Relaxed structures from a DFT study of HfI4 adsorbed on amorphous SiO2 with 4.1 OH per nm²

They can include metastable forms and reference structures, such as a clean host or a free molecule. Learned potentials proposed many of the starting structures, and made any amorphous part.

A slab (H12HfI4O60Si29), relaxed in r2SCAN+rVV10 with the first 34 atoms held:
106
Lattice="12.0481 0 0 -0.1842 12.0409 0 0 0 32" pbc="T T F"
H 6.495 8.504 5
H 1.397 2.37 5.221
H 5.891 4.253 5.189
H 11.44 11.547 5.236
O 0.269 11.591 5.618
O 0.771 2.226 5.933
O 8.161 3.645 6.092
H 10.633 4.226 6.212
Si 6.606 3.958 6.436
Si 6.571 8.685 6.449
Si 0.771 0.764 6.654
O 7.192 10.182 6.744
H 2.94 4.14 6.884
Si 9.444 3.98 7.027
O 5.941 2.668 7.147
O 7.549 7.546 7.092
O 5.076 8.57 7.086
O 2.237 0.405 7.21
O 6.488 5.182 7.481
O 9.145 0.083 7.704
O 11.695 0.874 7.784
O 9.067 5.368 7.81
O 3.884 10.753 7.875
O 9.703 2.679 7.951
Si 7.654 6.183 7.968
Si 7.948 10.878 8
Si 3.326 0.06 8.346
Si 10.2 1.178 8.301
Si 4.285 9.267 8.312
O 8.806 9.659 8.647
O 2.967 8.441 8.835
O 6.863 11.426 9.101
O 5.329 9.28 9.562
O 2.308 11.819 9.685
Si 3.017 4.301 8.331
O 3.003 5.895 8.472
O 4.471 1.167 8.662
Si 5.363 2.519 8.666
O 4.391 3.756 8.984
O 1.818 3.582 9.151
O 7.313 6.413 9.534
Si 2.838 7.024 9.587
O 6.534 2.631 9.802
O 10.366 1.102 9.9
Si 9.203 9.478 10.214
O 1.402 6.781 10.305
O 11.751 3.29 10.55
O 10.691 9.99 10.494
O 4.126 7.043 10.586
O 9.065 3.201 10.736
Si 1.321 3.317 10.673
O 8.999 7.961 10.707
Si 7.121 11.499 10.707
Si 10.474 2.378 10.9
Si 7.645 7.101 10.944
Si 4.954 8.41 10.919
O 7.991 0.872 11.01
Si 7.641 2.444 10.97
Si 2.015 0.286 11.141
O 8.182 10.363 11.102
O 1.959 1.916 11.218
O 0.336 11.789 11.362
O 6.411 8.013 11.487
O 1.732 4.57 11.642
Si 1.198 6.109 11.782
Si 11.448 10.565 11.803
O 5.896 11.374 11.762
O 3.996 9.285 11.87
O 7.923 6.072 12.167
O 2.768 11.631 12.267
O 10.713 1.846 12.396
O 11.747 6.072 12.421
O 0.253 9.313 12.35
O 7.207 2.77 12.502
O 1.966 7.194 12.725
O 10.389 11.213 12.869
Si 3.37 10.294 12.972
Si 1.177 8.463 13.388
Si 5.95 11.332 13.411
Si 10.363 0.683 13.457
Si 8.249 6.548 13.676
O 9.73 7.15 13.723
O 8.792 0.908 13.803
Si 7.465 1.848 13.823
H 8.044 10.617 13.789
Si 11.234 6.569 13.9
O 2.288 9.516 13.894
O 7.135 10.321 13.922
O 4.568 10.737 13.948
O 6.265 0.789 13.997
H 7.16 8.613 14.171
I 4.609 5.394 14.278
O 7.192 7.636 14.323
O 0.138 7.787 14.433
H 7.85 4.415 14.74
O 11.313 0.774 14.753
O 7.942 5.41 14.799
O 11.232 5.291 14.887
O 7.589 2.901 15.051
H 11.429 1.612 15.204
H 7.015 2.906 15.838
H 10.886 5.444 15.775
Hf 6.416 6.499 16.132
I 4.823 8.496 16.98
I 8.775 7.407 17.37
I 6.125 4.37 17.856

A slab (H12HfI4O60Si29), relaxed in r2SCAN+rVV10 with the first 34 atoms held:
106
Lattice="12.0481 0 0 -0.1842 12.0409 0 0 0 32" pbc="T T F"
H 6.495 8.504 5
H 1.397 2.37 5.221
H 5.891 4.253 5.189
H 11.44 11.547 5.236
O 0.269 11.591 5.618
O 0.771 2.226 5.933
O 8.161 3.645 6.092
H 10.633 4.226 6.212
Si 6.606 3.958 6.436
Si 6.571 8.685 6.449
Si 0.771 0.764 6.654
O 7.192 10.182 6.744
H 2.94 4.14 6.884
Si 9.444 3.98 7.027
O 5.941 2.668 7.147
O 7.549 7.546 7.092
O 5.076 8.57 7.086
O 2.237 0.405 7.21
O 6.488 5.182 7.481
O 9.145 0.083 7.704
O 11.695 0.874 7.784
O 9.067 5.368 7.81
O 3.884 10.753 7.875
O 9.703 2.679 7.951
Si 7.654 6.183 7.968
Si 7.948 10.878 8
Si 3.326 0.06 8.346
Si 10.2 1.178 8.301
Si 4.285 9.267 8.312
O 8.806 9.659 8.647
O 2.967 8.441 8.835
O 6.863 11.426 9.101
O 5.329 9.28 9.562
O 2.308 11.819 9.685
Si 3.019 4.3 8.329
O 3.016 5.896 8.459
O 4.472 1.165 8.662
Si 5.364 2.517 8.668
O 4.391 3.753 8.985
O 1.816 3.593 9.154
O 7.324 6.41 9.538
Si 2.845 7.021 9.575
O 6.532 2.627 9.807
O 10.362 1.096 9.9
Si 9.197 9.476 10.215
O 1.401 6.781 10.276
O 11.74 3.285 10.538
O 10.681 10.002 10.492
O 4.129 7.037 10.578
O 9.06 3.194 10.744
Si 1.309 3.319 10.671
O 9.002 7.961 10.719
Si 7.114 11.498 10.706
Si 10.468 2.372 10.901
Si 4.957 8.402 10.916
O 7.989 0.868 11.013
Si 7.635 2.439 10.98
Si 7.652 7.089 10.954
Si 2.013 0.288 11.14
O 8.173 10.358 11.105
O 1.95 1.919 11.215
O 0.339 11.782 11.371
O 6.412 8.001 11.485
O 1.694 4.578 11.643
Si 1.176 6.125 11.752
Si 11.437 10.566 11.804
O 5.886 11.374 11.755
O 3.996 9.275 11.868
O 7.94 6.061 12.176
O 2.773 11.633 12.26
O 10.722 1.84 12.396
O 11.715 6.138 12.366
O 0.22 9.304 12.358
O 7.205 2.76 12.513
O 1.957 7.195 12.702
O 10.382 11.213 12.878
Si 3.366 10.29 12.963
Si 1.165 8.454 13.376
Si 5.941 11.323 13.404
Si 10.355 0.693 13.461
Si 8.218 6.507 13.707
H 8.03 10.559 13.673
O 8.782 0.893 13.799
Si 7.457 1.838 13.835
O 9.712 7.069 13.81
Si 11.238 6.543 13.893
O 2.266 9.522 13.874
O 7.126 10.302 13.898
O 4.56 10.728 13.945
O 6.257 0.776 13.999
I 4.597 5.239 14.026
H 7.118 8.579 14.149
O 7.129 7.601 14.289
O 0.144 7.76 14.432
O 11.307 0.95 14.734
H 7.84 4.391 14.804
O 7.85 5.392 14.832
O 11.221 5.261 14.866
O 7.583 2.867 15.081
H -0.018 4.896 15.23
H 11.318 0.336 15.469
H 6.957 2.896 15.828
Hf 6.197 6.455 16.027
I 4.313 8.265 16.711
I 8.264 7.609 17.477
I 5.895 4.312 17.734

A slab (H12HfI4O60Si29), relaxed in r2SCAN+rVV10 with the first 34 atoms held:
106
Lattice="12.0481 0 0 -0.1842 12.0409 0 0 0 32" pbc="T T F"
H 6.495 8.504 5
H 1.397 2.37 5.221
H 5.891 4.253 5.189
H 11.44 11.547 5.236
O 0.269 11.591 5.618
O 0.771 2.226 5.933
O 8.161 3.645 6.092
H 10.633 4.226 6.212
Si 6.606 3.958 6.436
Si 6.571 8.685 6.449
Si 0.771 0.764 6.654
O 7.192 10.182 6.744
H 2.94 4.14 6.884
Si 9.444 3.98 7.027
O 5.941 2.668 7.147
O 7.549 7.546 7.092
O 5.076 8.57 7.086
O 2.237 0.405 7.21
O 6.488 5.182 7.481
O 9.145 0.083 7.704
O 11.695 0.874 7.784
O 9.067 5.368 7.81
O 3.884 10.753 7.875
O 9.703 2.679 7.951
Si 7.654 6.183 7.968
Si 7.948 10.878 8
Si 3.326 0.06 8.346
Si 10.2 1.178 8.301
Si 4.285 9.267 8.312
O 8.806 9.659 8.647
O 2.967 8.441 8.835
O 6.863 11.426 9.101
O 5.329 9.28 9.562
O 2.308 11.819 9.685
Si 3.025 4.3 8.328
O 3.018 5.895 8.459
O 4.468 1.165 8.657
Si 5.361 2.514 8.664
O 4.395 3.754 8.986
O 1.821 3.589 9.146
O 7.321 6.419 9.535
Si 2.843 7.022 9.572
O 6.53 2.601 9.798
O 10.346 1.084 9.903
Si 9.193 9.473 10.219
O 1.388 6.792 10.257
O 11.734 3.273 10.503
O 10.665 10.018 10.534
O 4.123 7.034 10.582
O 9.05 3.192 10.68
Si 1.3 3.318 10.657
O 8.999 7.959 10.719
Si 7.102 11.489 10.7
Si 10.454 2.381 10.881
Si 4.958 8.401 10.916
Si 7.638 2.44 10.966
Si 7.655 7.076 10.967
Si 2 0.288 11.141
O 7.958 0.858 11.077
O 8.162 10.352 11.103
O 1.944 1.923 11.212
O 0.316 11.809 11.392
O 6.404 7.982 11.498
O 1.653 4.592 11.623
Si 1.152 6.143 11.733
O 5.846 11.305 11.697
O 3.979 9.262 11.864
Si 11.378 10.629 11.853
O 7.957 6.026 12.154
O 2.757 11.623 12.261
O 10.674 1.908 12.399
O 11.695 6.151 12.354
O 7.239 2.823 12.487
O 0.151 9.378 12.461
O 1.924 7.228 12.678
O 10.28 11.32 12.867
Si 3.364 10.285 12.962
Si 5.954 11.274 13.343
I 4.556 4.542 13.392
Si 1.142 8.482 13.39
H 8.01 10.377 13.432
Si 10.329 0.788 13.508
Si 8.254 6.369 13.723
O 6.271 0.759 13.836
Si 7.385 1.906 13.819
O 9.705 7.1 13.802
O 7.143 10.29 13.847
Si 11.22 6.571 13.872
O 2.279 9.509 13.886
O 4.572 10.716 13.932
O 8.821 1.177 14.01
H 7.008 8.195 14.207
O 7.122 7.259 14.422
O 0.157 7.738 14.45
O 8.406 4.956 14.557
O 11.381 0.799 14.723
H 9.298 4.844 14.932
O 11.182 5.274 14.857
H 7.46 3.791 14.964
H 11.69 1.609 15.136
O 6.964 2.913 15.069
H -0.04 4.916 15.216
Hf 4.855 3.355 15.837
I 2.086 3.511 16.255
I 4.986 0.92 17.028
I 5.763 5.212 17.509
